Relaxed structures from a DFT study of an adlayer of CH3C on Al/Sc-terminated Al3Sc(111)

They can include metastable forms and reference structures, such as a clean host or a free molecule. Learned potentials proposed many of the starting structures, and made any amorphous part.

A slab (Al48C12H18Sc16), relaxed in rev-vdW-DF2 with the first 32 atoms held:
94
Lattice="11.5808 0 0 -5.7904 10.0292 0 0 0 25" pbc="T T F"
Sc 0 0 6
Al 2.895 0 6
Sc 5.79 0 6
Al 8.686 0 6
Al -1.448 2.507 6
Al 1.448 2.507 6
Al 4.343 2.507 6
Al 7.238 2.507 6
Sc -2.895 5.015 6
Al 0 5.015 6
Sc 2.895 5.015 6
Al 5.79 5.015 6
Al -4.343 7.522 6
Al -1.448 7.522 6
Al 1.448 7.522 6
Al 4.343 7.522 6
Al 1.448 0.836 8.364
Al 4.343 0.836 8.364
Al 7.238 0.836 8.364
Al 10.133 0.836 8.364
Sc 0 3.343 8.364
Al 2.895 3.343 8.364
Sc 5.79 3.343 8.364
Al 8.686 3.343 8.364
Al -1.448 5.85 8.364
Al 1.448 5.85 8.364
Al 4.343 5.85 8.364
Al 7.238 5.85 8.364
Sc -2.895 8.358 8.364
Al 0 8.358 8.364
Sc 2.895 8.358 8.364
Al 5.79 8.358 8.364
Al 0 1.672 10.682
Sc 2.896 1.651 10.715
Al 4.314 4.218 10.709
Al -2.885 6.677 10.725
Sc 5.794 6.697 10.673
Al 4.322 9.185 10.746
Al 5.773 1.691 10.759
Sc 8.688 1.66 10.753
Al 1.432 4.146 10.789
Al 7.226 4.178 10.807
Sc 0.029 6.653 10.755
Al 2.88 6.758 10.778
Al -4.334 9.178 10.767
Al -1.459 9.185 10.785
Al 1.419 9.208 10.768
Al -1.421 4.129 10.903
Al -1.268 7.459 12.999
Sc -0.095 0.195 13.078
Al 4.491 2.68 13.118
Sc 2.836 5.112 13.109
Al 5.694 5.102 13.111
Al 8.613 0.018 13.167
Al 7.151 2.673 13.18
Al 4.28 7.643 13.186
Al 6.913 7.578 13.198
Sc 5.679 0.132 13.313
Sc -2.986 5.234 13.272
Al -2.923 9.563 13.266
Al 1.991 2.118 13.436
Al 9.852 2.492 13.415
Al 0.175 4.346 13.366
Al 1.425 7.512 13.447
C 0.157 2.357 14.142
C -2.888 7.526 14.114
C 3.697 1.118 14.21
C 1.227 5.69 14.401
C 1.496 9.263 14.445
C 8.451 3.431 14.473
H 5.193 0.519 15.743
C 4.185 1 15.664
C 0.094 2.116 15.675
C -2.873 7.481 15.653
H -0.031 1.036 15.916
C 0.835 5.856 15.869
C 1.925 9.183 15.909
C 8.23 3.424 15.982
H -2.942 6.444 16.034
H 0.016 6.582 16.037
H -1.95 7.907 16.085
H -3.727 8.023 16.099
H 2.835 8.574 16.081
H 4.295 1.984 16.15
H 1.011 2.437 16.2
H -0.754 2.627 16.16
H 7.199 3.731 16.242
H 7.929 0.156 16.321
H 3.517 0.389 16.294
H 0.491 4.904 16.31
H 8.388 2.435 16.449
H 8.904 4.124 16.511
H 1.688 6.202 16.479
H 1.132 8.747 16.542

A slab (Al48C12H18Sc16), relaxed in rev-vdW-DF2 with the first 32 atoms held:
94
Lattice="11.5808 0 0 -5.7904 10.0292 0 0 0 25" pbc="T T F"
Sc 0 0 6
Al 2.895 0 6
Sc 5.79 0 6
Al 8.686 0 6
Al -1.448 2.507 6
Al 1.448 2.507 6
Al 4.343 2.507 6
Al 7.238 2.507 6
Sc -2.895 5.015 6
Al 0 5.015 6
Sc 2.895 5.015 6
Al 5.79 5.015 6
Al -4.343 7.522 6
Al -1.448 7.522 6
Al 1.448 7.522 6
Al 4.343 7.522 6
Al 1.448 0.836 8.364
Al 4.343 0.836 8.364
Al 7.238 0.836 8.364
Al 10.133 0.836 8.364
Sc 0 3.343 8.364
Al 2.895 3.343 8.364
Sc 5.79 3.343 8.364
Al 8.686 3.343 8.364
Al -1.448 5.85 8.364
Al 1.448 5.85 8.364
Al 4.343 5.85 8.364
Al 7.238 5.85 8.364
Sc -2.895 8.358 8.364
Al 0 8.358 8.364
Sc 2.895 8.358 8.364
Al 5.79 8.358 8.364
Al 5.791 1.639 10.716
Sc 2.864 1.742 10.723
Sc 8.707 1.675 10.671
Al -1.456 4.19 10.713
Al 2.892 6.686 10.706
Al -4.362 9.21 10.663
Al -0.013 1.718 10.805
Al 4.394 4.13 10.839
Al 1.393 4.198 10.781
Al 7.215 4.155 10.799
Sc -0.018 6.689 10.764
Sc 5.765 6.672 10.77
Al -1.459 9.197 10.774
Al 1.453 9.179 10.77
Al 4.326 9.193 10.78
Al -2.945 6.718 10.85
Al 2.898 0.167 12.868
Al 7.412 2.295 13.006
Sc 2.86 5.086 13.07
Al 4.268 7.581 13.13
Al 10.101 2.339 13.191
Sc -2.802 4.892 13.226
Al 1.578 7.668 13.182
Sc -5.617 9.89 13.151
Al 3.037 9.969 13.249
Al -1.91 7.821 13.327
Sc 0.015 10.007 13.279
Al 4.005 2.436 13.449
Al 1.013 2.946 13.426
Al 6.935 7.205 13.409
Al 5.861 4.417 13.465
Al -0.122 5.767 13.577
C -3.676 8.831 14.046
C 5.85 2.335 14.181
C -0.738 3.956 14.208
C -0.136 7.867 14.287
C 2.618 3.384 14.433
C 7.059 5.558 14.445
H 2.966 5.471 15.183
H -2.518 5.29 15.358
C 2.791 4.385 15.54
C -3.986 9.277 15.481
H -4.948 9.867 15.534
C 7.966 5.405 15.637
H 0.017 9.641 15.633
C 5.975 2.388 15.723
C -0.693 3.669 15.74
C -0.071 8.517 15.671
H -3.232 9.959 15.912
H 0.15 3.013 16.027
H 6.924 1.95 16.084
H -1.606 3.168 16.109
H 5.933 3.418 16.122
H 5.155 1.84 16.222
H 3.677 4.207 16.173
H 1.913 4.494 16.197
H -4.145 8.441 16.182
H 7.76 4.528 16.273
H -0.584 4.595 16.333
H -3.587 6.296 16.288
H 0.811 8.202 16.255
H -0.969 8.333 16.286

A slab (Al48C12H18Sc16), relaxed in rev-vdW-DF2 with the first 32 atoms held:
94
Lattice="11.5808 0 0 -5.7904 10.0292 0 0 0 25" pbc="T T F"
Sc 0 0 6
Al 2.895 0 6
Sc 5.79 0 6
Al 8.686 0 6
Al -1.448 2.507 6
Al 1.448 2.507 6
Al 4.343 2.507 6
Al 7.238 2.507 6
Sc -2.895 5.015 6
Al 0 5.015 6
Sc 2.895 5.015 6
Al 5.79 5.015 6
Al -4.343 7.522 6
Al -1.448 7.522 6
Al 1.448 7.522 6
Al 4.343 7.522 6
Al 1.448 0.836 8.364
Al 4.343 0.836 8.364
Al 7.238 0.836 8.364
Al 10.133 0.836 8.364
Sc 0 3.343 8.364
Al 2.895 3.343 8.364
Sc 5.79 3.343 8.364
Al 8.686 3.343 8.364
Al -1.448 5.85 8.364
Al 1.448 5.85 8.364
Al 4.343 5.85 8.364
Al 7.238 5.85 8.364
Sc -2.895 8.358 8.364
Al 0 8.358 8.364
Sc 2.895 8.358 8.364
Al 5.79 8.358 8.364
Sc 2.897 1.648 10.675
Al 0.005 1.652 10.723
Sc 8.685 1.683 10.702
Al 4.3 4.21 10.734
Al -2.888 6.705 10.693
Sc -0.005 6.655 10.701
Al 2.866 6.709 10.732
Al 5.779 1.745 10.824
Al 1.426 4.134 10.776
Al -1.459 4.176 10.765
Al 7.204 4.181 10.771
Sc 5.787 6.687 10.776
Al -1.432 9.187 10.782
Al 1.408 9.243 10.759
Al 4.32 9.181 10.791
Al -4.33 9.161 10.871
Al 9.874 2.558 13.149
Al 4.409 2.696 13.135
Sc 2.752 5.13 13.148
Sc -2.957 5.218 13.072
Al 1.59 7.644 13.062
Al 8.546 0.069 13.21
Sc 11.459 0.171 13.225
Al 0.034 4.448 13.23
Al 5.735 5.018 13.2
Al 4.241 7.636 13.249
Al -2.823 9.408 13.227
Sc 5.685 0.178 13.282
Al 1.907 2.154 13.335
Al 7.218 2.696 13.375
Al -0.879 7.127 13.448
Al 6.965 7.486 13.482
C 3.608 1.071 14.114
C 0.091 2.435 14.096
C 0.841 6.046 14.147
C -2.699 7.481 14.169
C 7.271 0.991 14.473
C 5.566 8.471 14.504
H 2.487 5.378 15.495
C 1.464 5.869 15.533
C 3.821 0.997 15.642
C -0.034 2.384 15.641
C -2.744 7.426 15.722
H 4.729 0.415 15.911
C 7.549 1.088 15.966
H -0.249 1.358 16.001
H -0.856 3.018 16.024
C 5.299 8.348 16.003
H 3.958 1.994 16.099
H -2.852 6.385 16.087
H 1.647 6.825 16.052
H -3.59 7.989 16.149
H 2.981 0.507 16.165
H 8.479 1.635 16.215
H 0.889 2.703 16.156
H 0.875 5.22 16.203
H -1.827 7.824 16.192
H 4.262 8.645 16.252
H 7.643 0.087 16.427
H 5.435 7.324 16.4
H 6.733 1.607 16.5
H 5.954 9.007 16.601

A slab (Al48C12H18Sc16), relaxed in rev-vdW-DF2 with the first 32 atoms held:
94
Lattice="11.5808 0 0 -5.7904 10.0292 0 0 0 25" pbc="T T F"
Sc 0 0 6
Al 2.895 0 6
Sc 5.79 0 6
Al 8.686 0 6
Al -1.448 2.507 6
Al 1.448 2.507 6
Al 4.343 2.507 6
Al 7.238 2.507 6
Sc -2.895 5.015 6
Al 0 5.015 6
Sc 2.895 5.015 6
Al 5.79 5.015 6
Al -4.343 7.522 6
Al -1.448 7.522 6
Al 1.448 7.522 6
Al 4.343 7.522 6
Al 1.448 0.836 8.364
Al 4.343 0.836 8.364
Al 7.238 0.836 8.364
Al 10.133 0.836 8.364
Sc 0 3.343 8.364
Al 2.895 3.343 8.364
Sc 5.79 3.343 8.364
Al 8.686 3.343 8.364
Al -1.448 5.85 8.364
Al 1.448 5.85 8.364
Al 4.343 5.85 8.364
Al 7.238 5.85 8.364
Sc -2.895 8.358 8.364
Al 0 8.358 8.364
Sc 2.895 8.358 8.364
Al 5.79 8.358 8.364
Sc 2.904 1.639 10.677
Al 0.01 1.654 10.719
Sc 8.681 1.688 10.717
Al 4.296 4.206 10.745
Al -2.89 6.707 10.681
Sc -0.004 6.651 10.697
Al 2.868 6.711 10.73
Al 1.397 9.25 10.744
Al 5.776 1.754 10.833
Al 1.427 4.13 10.784
Al -1.466 4.181 10.759
Al 7.196 4.184 10.776
Sc 5.783 6.682 10.783
Al -1.441 9.174 10.79
Al 4.324 9.185 10.785
Al -4.323 9.154 10.874
Al 1.596 7.663 13.041
Al 9.872 2.583 13.114
Sc -2.965 5.243 13.066
Sc 2.751 5.159 13.149
Al 8.567 0.084 13.194
Sc 11.464 0.195 13.219
Al 1.847 2.251 13.245
Al 4.404 2.712 13.172
Al 0.016 4.497 13.225
Al 5.733 5.032 13.218
Al 4.251 7.65 13.25
Al -2.803 9.417 13.238
Sc 5.689 0.175 13.252
Al -0.882 7.158 13.445
Al 7.236 2.733 13.505
Al 6.967 7.511 13.48
C 3.534 1.111 14.109
C 0.062 2.466 14.086
C 0.839 6.083 14.145
C -2.703 7.492 14.169
C 7.339 1.006 14.434
C 5.571 8.5 14.502
H 0.017 9.722 15.379
H 2.473 5.414 15.506
C 1.456 5.914 15.535
C 6.678 0.403 15.633
C 3.302 1.238 15.642
C -0.114 2.442 15.624
C -2.733 7.456 15.723
H 2.317 0.848 15.952
H -0.273 1.413 16.002
H 3.353 2.286 15.993
H -0.994 3.023 15.956
H 1.645 6.874 16.047
C 5.307 8.401 16.003
H -2.823 6.419 16.104
H 4.048 0.678 16.226
H 0.762 2.838 16.165
H 0.857 5.279 16.209
H -1.815 7.872 16.177
H -3.581 8.015 16.151
H 1.559 9.765 16.201
H 6.24 1.136 16.329
H 4.284 8.743 16.253
H 5.404 7.377 16.41
H 5.991 9.04 16.592

A slab (Al48C14H21Sc16), relaxed in rev-vdW-DF2 with the first 32 atoms held:
99
Lattice="11.5808 0 0 -5.7904 10.0292 0 0 0 25" pbc="T T F"
Sc 0 0 6
Al 2.895 0 6
Sc 5.79 0 6
Al 8.686 0 6
Al -1.448 2.507 6
Al 1.448 2.507 6
Al 4.343 2.507 6
Al 7.238 2.507 6
Sc -2.895 5.015 6
Al 0 5.015 6
Sc 2.895 5.015 6
Al 5.79 5.015 6
Al -4.343 7.522 6
Al -1.448 7.522 6
Al 1.448 7.522 6
Al 4.343 7.522 6
Al 1.448 0.836 8.364
Al 4.343 0.836 8.364
Al 7.238 0.836 8.364
Al 10.133 0.836 8.364
Sc 0 3.343 8.364
Al 2.895 3.343 8.364
Sc 5.79 3.343 8.364
Al 8.686 3.343 8.364
Al -1.448 5.85 8.364
Al 1.448 5.85 8.364
Al 4.343 5.85 8.364
Al 7.238 5.85 8.364
Sc -2.895 8.358 8.364
Al 0 8.358 8.364
Sc 2.895 8.358 8.364
Al 5.79 8.358 8.364
Al 0.011 1.657 10.694
Sc 2.904 1.651 10.702
Al 5.761 1.715 10.736
Sc 8.674 1.683 10.741
Al 4.296 4.225 10.723
Al -2.88 6.668 10.717
Sc 0.02 6.674 10.692
Al 2.871 6.743 10.747
Sc 5.787 6.711 10.724
Al 1.415 9.222 10.736
Al -1.449 4.146 10.849
Al 1.44 4.149 10.755
Al 7.197 4.194 10.797
Al -1.442 9.169 10.787
Al 4.299 9.177 10.817
Al -4.326 9.164 10.851
Al 8.597 0.183 13.122
Al 4.457 2.709 13.145
Sc 2.721 5.134 13.147
Al 5.636 5.116 13.135
Sc -0.086 0.195 13.187
Sc 5.685 0.173 13.239
Al 7.118 2.687 13.158
Al 0.067 4.368 13.156
Sc 8.549 5.197 13.22
Al 1.568 7.679 13.236
Al -2.795 9.436 13.23
Al -0.958 7.098 13.325
Al 4.253 7.559 13.317
Al 1.994 2.115 13.414
Al 9.834 2.517 13.436
Al 6.951 7.545 13.395
C 0.174 2.468 14.127
C 0.71 6.018 14.082
C -2.736 7.471 14.129
C 3.687 1.064 14.156
C 1.557 9.348 14.363
C 8.414 3.434 14.471
C 5.565 8.525 14.473
H 2.238 5.287 15.531
C 1.217 5.777 15.513
C 4.168 0.96 15.615
H 5.2 0.538 15.698
C 0.103 2.385 15.68
C -2.692 7.412 15.683
C 1.802 9.269 15.867
H -0.149 1.362 16.019
C 8.174 3.435 15.976
C 5.536 8.446 15.999
H 4.224 1.944 16.113
H -0.667 3.046 16.111
H 0.576 5.096 16.095
H -3.02 6.428 16.069
H 1.35 6.699 16.097
H -1.676 7.578 16.084
H 3.531 0.309 16.237
H 1.06 2.645 16.166
H 7.117 3.654 16.217
H -3.346 8.156 16.163
H 2.569 8.53 16.155
H 7.924 0.211 16.275
H 5.659 7.421 16.399
H 4.588 8.832 16.405
H 0.885 8.993 16.422
H 8.414 2.472 16.462
H 8.775 4.201 16.501
H 6.33 9.06 16.459

A slab (Al48C14H21Sc16), relaxed in rev-vdW-DF2 with the first 32 atoms held:
99
Lattice="11.5808 0 0 -5.7904 10.0292 0 0 0 25" pbc="T T F"
Sc 0 0 6
Al 2.895 0 6
Sc 5.79 0 6
Al 8.686 0 6
Al -1.448 2.507 6
Al 1.448 2.507 6
Al 4.343 2.507 6
Al 7.238 2.507 6
Sc -2.895 5.015 6
Al 0 5.015 6
Sc 2.895 5.015 6
Al 5.79 5.015 6
Al -4.343 7.522 6
Al -1.448 7.522 6
Al 1.448 7.522 6
Al 4.343 7.522 6
Al 1.448 0.836 8.364
Al 4.343 0.836 8.364
Al 7.238 0.836 8.364
Al 10.133 0.836 8.364
Sc 0 3.343 8.364
Al 2.895 3.343 8.364
Sc 5.79 3.343 8.364
Al 8.686 3.343 8.364
Al -1.448 5.85 8.364
Al 1.448 5.85 8.364
Al 4.343 5.85 8.364
Al 7.238 5.85 8.364
Sc -2.895 8.358 8.364
Al 0 8.358 8.364
Sc 2.895 8.358 8.364
Al 5.79 8.358 8.364
Al 5.792 1.659 10.691
Al -1.487 4.212 10.676
Al 4.336 4.168 10.741
Al 2.898 6.654 10.707
Sc 5.826 6.688 10.697
Sc -0.022 6.753 10.712
Al -4.354 9.218 10.7
Sc 8.669 1.641 10.754
Al -0.053 1.708 10.842
Sc 2.874 1.687 10.756
Al 1.425 4.186 10.772
Al 7.225 4.177 10.798
Al 1.506 9.13 10.822
Al -1.494 9.221 10.772
Al 4.328 9.16 10.799
Al -2.917 6.755 10.901
Al -0.021 5.186 12.877
Al 7.177 2.485 13.041
Al 4.522 7.321 12.99
Sc 5.765 0.057 13.058
Al 4.482 2.659 13.148
Al 5.871 4.911 13.19
Sc -5.691 9.911 13.211
Al 1 2.808 13.292
Sc -2.78 4.862 13.26
Sc 2.898 4.992 13.257
Al 9.841 2.184 13.426
Al 7.171 7.34 13.415
Al 1.121 7.444 13.421
Al -1.883 8.023 13.383
Al 2.963 9.436 13.438
Al 2.785 0.783 13.565
C -0.751 3.8 14.061
C 2.962 7.34 14.164
C -3.574 9.016 14.219
C 2.766 2.855 14.265
C 9.969 0.521 14.432
C -0.27 8.383 14.408
C 7.2 5.645 14.49
H 5.932 0.429 15.165
H 0.389 0.285 15.354
C -0.071 9.377 15.519
C 10.868 0.327 15.625
C 2.877 3.502 15.647
C -0.885 4.169 15.551
H 2.975 4.626 15.606
C 3.061 7.396 15.708
H -1.831 4.724 15.751
C -3.499 8.8 15.763
H -0.08 4.836 15.91
C 6.991 5.51 15.993
H 4.006 6.967 16.087
H -2.67 8.13 16.056
H 3.003 8.425 16.106
H 3.776 3.18 16.202
H -0.92 3.291 16.218
H 2.237 6.842 16.193
H -4.415 8.347 16.178
H 0.808 9.172 16.152
H 4.902 9.431 16.198
H -0.945 9.514 16.176
H 10.844 1.17 16.337
H 1.999 3.325 16.29
H 6.783 4.461 16.276
H -3.347 9.748 16.31
H 6.149 6.111 16.386
H 7.882 5.818 16.57

A slab (Al48C14H21Sc16), relaxed in rev-vdW-DF2 with the first 32 atoms held:
99
Lattice="11.5808 0 0 -5.7904 10.0292 0 0 0 25" pbc="T T F"
Sc 0 0 6
Al 2.895 0 6
Sc 5.79 0 6
Al 8.686 0 6
Al -1.448 2.507 6
Al 1.448 2.507 6
Al 4.343 2.507 6
Al 7.238 2.507 6
Sc -2.895 5.015 6
Al 0 5.015 6
Sc 2.895 5.015 6
Al 5.79 5.015 6
Al -4.343 7.522 6
Al -1.448 7.522 6
Al 1.448 7.522 6
Al 4.343 7.522 6
Al 1.448 0.836 8.364
Al 4.343 0.836 8.364
Al 7.238 0.836 8.364
Al 10.133 0.836 8.364
Sc 0 3.343 8.364
Al 2.895 3.343 8.364
Sc 5.79 3.343 8.364
Al 8.686 3.343 8.364
Al -1.448 5.85 8.364
Al 1.448 5.85 8.364
Al 4.343 5.85 8.364
Al 7.238 5.85 8.364
Sc -2.895 8.358 8.364
Al 0 8.358 8.364
Sc 2.895 8.358 8.364
Al 5.79 8.358 8.364
Al 0.004 1.662 10.72
Sc 2.912 1.658 10.709
Sc 8.66 1.675 10.692
Al -2.884 6.691 10.697
Sc 0.015 6.663 10.689
Sc 5.784 6.698 10.742
Al 5.77 1.728 10.753
Al 1.437 4.149 10.792
Al -1.439 4.152 10.799
Al 4.323 4.199 10.783
Al 7.221 4.195 10.752
Al 2.872 6.726 10.752
Al -1.448 9.175 10.79
Al 1.416 9.207 10.756
Al 4.302 9.184 10.796
Al -4.337 9.166 10.857
Al 8.565 0.179 13.119
Al 7.142 2.72 13.139
Sc -3.001 5.23 13.111
Sc 5.656 0.192 13.226
Sc 11.431 0.199 13.205
Al 9.811 2.56 13.231
Al 0.009 4.404 13.215
Al 5.717 5.137 13.183
Al 4.215 7.662 13.21
Al -2.837 9.4 13.227
Al 1.872 2.132 13.306
Sc 2.74 5.166 13.25
Al -1.015 7.176 13.26
Al 1.53 7.71 13.313
Al 4.425 2.717 13.362
Al 6.91 7.521 13.415
C 3.535 1.052 14.138
C 0.075 2.438 14.102
C 0.612 6.072 14.12
C -2.776 7.451 14.111
C 1.484 9.41 14.39
C 4.329 4.43 14.451
C 5.52 8.475 14.467
C -2.759 7.253 15.65
C 3.664 0.954 15.682
C -0.018 2.376 15.65
C 0.77 5.99 15.661
C 4.766 4.363 15.913
H -2.811 6.176 15.922
C 1.72 9.437 15.897
H 4.656 0.572 15.999
H -0.162 1.34 16.013
H -0.871 2.955 16.049
H 1.76 5.578 15.953
C 5.412 8.54 15.988
H 2.915 0.271 16.12
H 0.89 2.757 16.149
H 5.567 3.624 16.115
H 0.014 5.337 16.128
H -1.84 7.638 16.125
H 7.995 0.348 16.215
H 3.542 1.927 16.182
H 0.694 6.972 16.152
H -3.612 7.729 16.159
H 5.152 5.339 16.256
H 2.354 8.612 16.267
H 4.484 9.038 16.314
H 6.242 9.116 16.437
H 5.424 7.549 16.479
H 0.771 9.371 16.462
H 3.924 4.112 16.583

A slab (Al48C14H21Sc16), relaxed in rev-vdW-DF2 with the first 32 atoms held:
99
Lattice="11.5808 0 0 -5.7904 10.0292 0 0 0 25" pbc="T T F"
Sc 0 0 6
Al 2.895 0 6
Sc 5.79 0 6
Al 8.686 0 6
Al -1.448 2.507 6
Al 1.448 2.507 6
Al 4.343 2.507 6
Al 7.238 2.507 6
Sc -2.895 5.015 6
Al 0 5.015 6
Sc 2.895 5.015 6
Al 5.79 5.015 6
Al -4.343 7.522 6
Al -1.448 7.522 6
Al 1.448 7.522 6
Al 4.343 7.522 6
Al 1.448 0.836 8.364
Al 4.343 0.836 8.364
Al 7.238 0.836 8.364
Al 10.133 0.836 8.364
Sc 0 3.343 8.364
Al 2.895 3.343 8.364
Sc 5.79 3.343 8.364
Al 8.686 3.343 8.364
Al -1.448 5.85 8.364
Al 1.448 5.85 8.364
Al 4.343 5.85 8.364
Al 7.238 5.85 8.364
Sc -2.895 8.358 8.364
Al 0 8.358 8.364
Sc 2.895 8.358 8.364
Al 5.79 8.358 8.364
Al 0.012 1.652 10.702
Sc 2.905 1.654 10.689
Al 5.761 1.716 10.723
Al 4.296 4.227 10.716
Al -2.881 6.675 10.742
Sc 0.012 6.675 10.703
Al 2.867 6.742 10.747
Sc 5.793 6.714 10.719
Al 1.413 9.219 10.736
Sc 8.677 1.68 10.751
Al 1.434 4.147 10.759
Al 7.205 4.194 10.791
Al -4.332 9.171 10.84
Al -1.446 9.174 10.774
Al 4.304 9.176 10.82
Al -1.452 4.148 10.854
Al 8.592 0.162 13.118
Al 4.457 2.705 13.113
Al 7.115 2.653 13.146
Sc 2.724 5.13 13.143
Al 5.628 5.104 13.103
Sc -0.077 0.152 13.218
Sc 5.678 0.163 13.218
Al 0.07 4.352 13.171
Al -2.802 9.463 13.206
Sc 8.531 5.152 13.254
Al 4.261 7.549 13.292
Al 1.56 7.667 13.255
Al 1.989 2.112 13.388
Al 9.853 2.474 13.444
Al -0.969 7.056 13.356
Al 6.986 7.536 13.4
C 3.688 1.083 14.144
C 0.182 2.443 14.131
C 0.719 5.999 14.099
C -2.716 7.534 14.175
C 8.437 3.326 14.431
C 1.539 9.343 14.36
C 5.568 8.487 14.492
H 7.983 5.255 15.404
H 2.257 5.29 15.546
C 1.236 5.777 15.53
C 4.14 1.077 15.618
C 8.189 4.163 15.648
C 0.117 2.324 15.68
C -2.628 7.775 15.71
H 5.141 0.605 15.759
C 1.78 9.357 15.865
H -0.044 1.273 15.994
H 4.241 2.099 16.024
H -1.619 8.097 16.026
C 5.544 8.178 15.99
H -0.713 2.899 16.124
H 0.599 5.103 16.126
H 1.371 6.71 16.099
H -3.326 8.554 16.058
H 7.833 0.344 16.216
H 1.046 2.656 16.175
H 7.276 3.875 16.198
H 2.598 8.693 16.195
H 3.453 0.527 16.282
H -2.859 6.872 16.301
H 6.005 7.207 16.257
H 9.028 4.189 16.366
H 4.514 8.138 16.38
H 0.883 9.047 16.434
H 6.067 8.95 16.585

A slab (Al48C16H24Sc16), relaxed in rev-vdW-DF2 with the first 32 atoms held:
104
Lattice="11.5808 0 0 -5.7904 10.0292 0 0 0 25" pbc="T T F"
Sc 0 0 6
Al 2.895 0 6
Sc 5.79 0 6
Al 8.686 0 6
Al -1.448 2.507 6
Al 1.448 2.507 6
Al 4.343 2.507 6
Al 7.238 2.507 6
Sc -2.895 5.015 6
Al 0 5.015 6
Sc 2.895 5.015 6
Al 5.79 5.015 6
Al -4.343 7.522 6
Al -1.448 7.522 6
Al 1.448 7.522 6
Al 4.343 7.522 6
Al 1.448 0.836 8.364
Al 4.343 0.836 8.364
Al 7.238 0.836 8.364
Al 10.133 0.836 8.364
Sc 0 3.343 8.364
Al 2.895 3.343 8.364
Sc 5.79 3.343 8.364
Al 8.686 3.343 8.364
Al -1.448 5.85 8.364
Al 1.448 5.85 8.364
Al 4.343 5.85 8.364
Al 7.238 5.85 8.364
Sc -2.895 8.358 8.364
Al 0 8.358 8.364
Sc 2.895 8.358 8.364
Al 5.79 8.358 8.364
Sc 2.922 1.641 10.683
Al 0.019 1.66 10.7
Al 5.769 1.722 10.723
Sc 8.666 1.69 10.735
Al -2.877 6.674 10.7
Sc 0.027 6.656 10.682
Al 2.873 6.736 10.723
Sc 5.771 6.704 10.735
Al -1.449 4.142 10.849
Al 1.449 4.143 10.784
Al 4.31 4.198 10.764
Al 7.199 4.191 10.792
Al -4.345 9.157 10.849
Al -1.446 9.158 10.784
Al 1.415 9.213 10.764
Al 4.304 9.206 10.792
Al 8.534 0.215 13.138
Al 5.639 5.229 13.138
Sc 5.611 0.219 13.214
Sc 11.423 0.239 13.202
Al 1.838 2.22 13.214
Al 7.082 2.693 13.178
Al 0.026 4.433 13.17
Sc 2.715 5.233 13.214
Sc 8.528 5.254 13.202
Al -1.057 7.235 13.213
Al 4.186 7.708 13.179
Al -2.869 9.448 13.171
Al 4.407 2.758 13.322
Al 1.512 7.772 13.321
Al 9.775 2.574 13.401
Al 6.879 7.588 13.401
C 3.462 1.113 14.068
C 0.089 2.509 14.093
C 0.567 6.128 14.068
C -2.806 7.523 14.093
C 4.33 4.458 14.406
C 1.435 9.472 14.406
C 8.37 3.514 14.458
C 5.475 8.529 14.458
C 3.551 1.041 15.618
C 0.137 2.438 15.644
C 0.656 6.056 15.618
C -2.759 7.45 15.644
C 4.546 4.458 15.917
C 1.649 9.472 15.917
H 4.534 0.654 15.961
H 0.073 1.394 16.008
C 8.253 3.491 15.979
H 1.638 5.668 15.96
H -2.821 6.405 16.007
C 5.357 8.512 15.979
H 2.788 0.372 16.052
H 3.428 2.022 16.101
H 1.071 2.852 16.063
H -0.695 2.977 16.123
H -0.108 5.388 16.052
H 0.533 7.037 16.1
H -1.826 7.866 16.064
H -3.592 7.987 16.124
H 5.104 5.35 16.249
H 7.995 0.337 16.25
H 5.104 3.582 16.29
H 7.242 3.77 16.314
H 2.21 8.597 16.29
H 4.349 8.803 16.313
H 8.472 2.505 16.429
H 5.565 7.525 16.432
H 8.944 4.208 16.462
H 3.587 4.468 16.47
H 6.056 9.223 16.46
H 0.69 9.478 16.469
